Relaxed point defects in HfBa2Sr2Sc2O8LiAgTe2 (I-4m2)

Each is one defect in a periodic cell, named by the atoms that it adds and removes. Nearby atoms may have rearranged, and its site needn't be the most stable one. Unless it was free, the lattice is the bulk crystal's, which may come from another functional.

N in place of one O atom (Ag5Ba10Hf5Li5NO39Sc10Sr10Te10, charge -1), loosely relaxed in r2SCAN:
95
Lattice="8.3911 -4.1955 0 4.1955 8.3911 0 2.0978 -2.0978 18.7505" pbc="T T T"
Hf 4.199 -0.007 0.001
O 6.296 0.005 0.003
Hf 8.394 -0.001 -0.001
O 4.201 2.092 0.003
O 2.098 4.195 -0.001
Hf 4.192 4.189 0
O 6.291 4.188 0.004
Hf 8.389 4.196 0.001
O 8.39 6.291 0
Hf 8.391 -4.199 0.059
N 8.391 -4.202 2.076
Ba 6.324 -2.132 2.103
O 4.167 0.014 2.069
O 8.373 -0.028 2.068
Ba 2.069 2.065 2.105
Ba 6.292 2.094 2.089
Ba 10.52 2.126 2.105
O 4.21 4.223 2.069
O 8.42 4.174 2.069
Ba 6.262 6.32 2.105
Sc 8.392 -4.201 4.076
Sc 4.194 -0.006 4.074
Sc 8.393 -0.004 4.074
Sc 4.193 4.194 4.075
Sc 8.394 4.194 4.074
O 4.197 -2.101 4.337
O 4.2 2.098 4.338
O 8.384 2.093 4.343
O 8.391 -2.077 4.389
O 2.121 -0.001 4.406
O 6.292 0.003 4.356
O 10.488 -0.001 4.36
O 6.294 4.189 4.358
O 10.466 4.193 4.409
O 4.195 6.269 4.392
Sr 6.295 -2.097 5.829
Sr 2.1 2.094 5.829
Sr 6.291 2.094 5.818
Sr 10.489 2.096 5.832
Sr 6.292 6.29 5.828
Te 4.193 -0.004 7.536
Te 8.406 0.001 7.539
Te 4.188 4.182 7.546
Te 8.397 4.198 7.542
Te 8.378 -4.198 7.557
Li 4.195 -2.099 9.385
Li 8.391 -2.1 9.386
Ag 2.101 -0.001 9.393
Ag 6.293 -0.002 9.394
Ag 10.49 0 9.389
Li 4.198 2.092 9.384
Li 8.387 2.097 9.384
Li 12.586 2.095 9.387
Ag 6.292 4.195 9.39
Ag 10.483 4.192 9.389
Te 6.293 -2.116 11.232
Te 10.492 -2.094 11.231
Te 6.29 2.115 11.237
Te 10.484 2.099 11.229
Te 6.293 6.285 11.24
Sr 8.392 -4.195 12.93
Sr 4.198 -0.004 12.932
Sr 8.388 -0.004 12.927
Sr 12.584 -0.003 12.938
Sr 8.392 4.191 12.935
O 10.489 -4.191 14.397
O 4.203 -2.1 14.405
O 8.395 -2.099 14.398
O 6.296 -0.007 14.393
O 10.484 0.001 14.393
O 4.196 2.093 14.402
O 8.387 2.092 14.397
O 12.577 2.098 14.404
O 6.293 4.184 14.398
O 10.49 4.193 14.393
Sc 6.3 -2.103 14.678
Sc 10.491 -2.094 14.677
Sc 6.291 2.087 14.679
Sc 10.481 2.098 14.678
Sc 6.292 6.29 14.672
O 6.292 6.293 16.637
Ba 8.412 -4.217 16.673
O 6.322 -2.098 16.675
O 10.486 -2.074 16.674
Ba 4.177 -0.025 16.671
Ba 8.39 -0.004 16.668
Ba 12.605 0.018 16.666
O 6.296 2.065 16.675
O 10.461 2.094 16.675
Ba 8.37 4.209 16.668
O 10.49 -4.18 18.684
O 4.215 -2.101 18.68
O 10.483 0 18.748
O 12.568 2.094 18.679
O 6.293 4.173 18.676

N in place of one O atom (Ag5Ba10Hf5Li5NO39Sc10Sr10Te10, charge +1), loosely relaxed in r2SCAN:
95
Lattice="8.3911 -4.1955 0 4.1955 8.3911 0 2.0978 -2.0978 18.7505" pbc="T T T"
Hf 4.19 -0.028 0.033
Hf 8.385 -0.008 0.009
O 8.403 2.084 0.009
Hf 4.193 4.18 0.031
O 6.294 4.2 0.041
Hf 8.393 4.18 0.039
Hf 12.586 4.189 0.038
O 4.186 6.285 0.016
O 2.082 -0.013 0.05
O 8.39 6.27 0.06
O 8.362 -4.197 2.087
Ba 6.288 -2.112 2.14
O 4.206 0.004 2.089
O 8.384 -0.012 2.066
Ba 2.093 2.083 2.139
Ba 6.293 2.085 2.139
Ba 10.485 2.085 2.138
O 4.178 4.168 2.082
O 8.408 4.159 2.091
Ba 6.294 6.279 2.144
Sc 8.386 -4.207 4.098
Sc 4.196 -0.01 4.096
Sc 8.388 -0.012 4.083
Sc 4.191 4.181 4.095
Sc 8.393 4.18 4.101
O 4.196 -2.109 4.33
O 8.389 -2.107 4.332
O 2.096 -0.01 4.348
O 4.194 2.086 4.344
O 8.389 2.082 4.34
O 6.291 4.183 4.349
O 4.194 6.28 4.333
O 6.294 -0.011 4.361
O 10.483 -0.011 4.351
O 10.488 4.182 4.37
Sr 6.297 -2.105 5.837
Sr 2.095 2.09 5.832
Sr 6.292 2.085 5.838
Sr 10.488 2.085 5.838
Sr 6.294 6.282 5.83
Te 8.422 -4.196 7.507
Te 4.197 -0.006 7.53
Te 8.392 -0.012 7.533
Te 4.185 4.184 7.51
Te 8.39 4.194 7.495
Li 4.188 2.096 9.348
Li 8.394 2.114 9.321
Li 12.613 2.096 9.31
Ag 6.295 4.203 9.32
Ag 10.498 4.244 9.31
Li 4.217 -2.107 9.35
Li 8.4 -2.111 9.356
Ag 2.105 0.02 9.38
Ag 6.295 -0.014 9.38
Ag 10.493 -0.046 9.38
Te 10.534 2.124 11.136
Te 6.321 -2.113 11.228
Te 6.274 2.122 11.186
Te 6.313 6.284 11.196
Te 10.487 -2.116 11.291
Sr 8.459 0.165 12.657
Sr 8.373 -4.307 12.786
Sr 4.232 -0.058 12.834
Sr 12.634 0.009 12.878
Sr 8.372 4.178 12.869
O 10.294 -4.103 14.392
O 4.089 -2.063 14.362
N 6.542 -0.15 14.432
O 10.566 -0.046 14.358
O 4.288 1.927 14.442
O 8.453 2.146 14.358
O 12.583 2.064 14.365
O 6.287 4.181 14.411
O 10.593 4.187 14.358
O 7.753 -1.128 14.476
Sc 6.07 -2.216 14.734
Sc 10.708 -2.092 14.671
Sc 6.402 2.082 14.696
Sc 10.515 2.069 14.686
Sc 6.239 6.292 14.689
Ba 8.39 -4.238 16.725
O 6.175 -2.233 16.725
O 10.47 -2.098 16.651
Ba 4.219 -0.024 16.737
Ba 8.397 0.023 16.72
Ba 12.618 0.003 16.716
O 6.344 2.13 16.699
O 10.492 2.096 16.689
O 6.278 6.293 16.688
Ba 8.355 4.151 16.753
O 10.489 -4.203 18.742
O 8.384 -2.116 18.724
O 6.282 -0.017 18.726
O 4.193 2.084 18.722
O 12.585 2.095 18.741

N in place of one O atom (Ag5Ba10Hf5Li5NO39Sc10Sr10Te10, atomic moments summing to 0.4 μB), loosely relaxed in r2SCAN:
95
Lattice="8.3911 -4.1955 0 4.1955 8.3911 0 2.0978 -2.0978 18.7505" pbc="T T T"
Hf 8.391 -4.14 0.003
O 6.289 0.018 0.016
Hf 8.393 0.023 0.006
O 10.498 0.037 0.001
Hf 4.204 4.233 0.004
O 6.291 4.229 0.03
O 4.2 6.346 0.102
Ba 6.174 -2.075 2.033
Ba 2.209 2.112 2.031
N 8.388 -4.107 2.144
O 4.15 0.014 2.073
O 8.393 0.103 2.066
Ba 6.298 2.114 2.071
Ba 10.505 2.136 2.104
O 4.208 4.183 2.084
O 8.429 4.179 2.078
Ba 6.274 6.322 2.121
O 8.385 -2.79 2.994
Sc 4.184 -0.022 4.091
Sc 8.389 0.072 4.059
Sc 4.2 4.154 4.088
Sc 8.402 4.186 4.093
Sc 8.385 -4.305 4.275
O 4.182 -2.125 4.348
O 6.321 -0.098 4.359
O 10.456 -0.115 4.37
O 4.231 2.055 4.369
O 8.392 2.067 4.37
O 6.302 4.156 4.366
O 4.175 6.203 4.387
O 2.119 -0.034 4.496
O 10.464 4.16 4.51
Sr 6.199 -2.122 5.93
Sr 10.468 2.036 5.895
Sr 2.191 2.071 5.933
Sr 6.29 2.065 5.851
Sr 6.32 6.237 5.88
Te 8.392 -4.218 7.54
Te 8.378 -0.041 7.533
Te 4.21 -0.024 7.578
Te 4.212 4.174 7.564
Te 8.375 4.157 7.574
Li 4.194 -2.112 9.424
Li 8.391 -2.109 9.403
Ag 2.085 0.001 9.398
Ag 6.313 0 9.415
Ag 10.473 0.002 9.39
Li 4.204 2.089 9.421
Li 8.385 2.071 9.414
Li 12.586 2.089 9.414
Ag 6.296 4.201 9.44
Ag 10.495 4.193 9.396
Te 10.492 -2.094 11.245
Te 10.487 2.1 11.249
Te 6.297 -2.096 11.253
Te 6.29 2.096 11.262
Te 6.291 6.309 11.26
Sr 8.39 -4.181 12.933
Sr 4.197 0.017 12.94
Sr 8.391 0.016 12.931
Sr 12.584 0.016 12.935
Sr 8.389 4.211 12.93
O 10.49 -4.175 14.419
O 4.2 -2.078 14.424
O 8.394 -2.079 14.406
O 6.295 0.023 14.429
O 10.488 0.02 14.41
O 4.197 2.117 14.423
O 8.386 2.117 14.407
O 12.581 2.117 14.427
O 6.293 4.216 14.398
O 10.487 4.215 14.406
Sc 6.299 -2.08 14.67
Sc 10.489 -2.075 14.679
Sc 6.296 2.127 14.681
Sc 10.479 2.119 14.673
Sc 6.292 6.31 14.675
Ba 8.395 -4.179 16.641
Ba 4.192 0.024 16.642
Ba 8.394 0.018 16.648
O 6.329 -2.087 16.671
O 10.483 -2.062 16.682
Ba 12.579 0.036 16.652
O 10.447 2.125 16.674
O 6.306 2.176 16.694
Ba 8.393 4.233 16.652
O 6.293 6.302 16.67
O 6.266 -4.172 18.736
O 10.493 -4.158 18.713
O 4.21 -2.056 18.668
Hf 6.286 -2.077 18.726
O 6.324 0.032 18.718
O 10.473 0.029 18.721
Hf 10.484 2.114 18.736
O 12.567 2.124 18.673
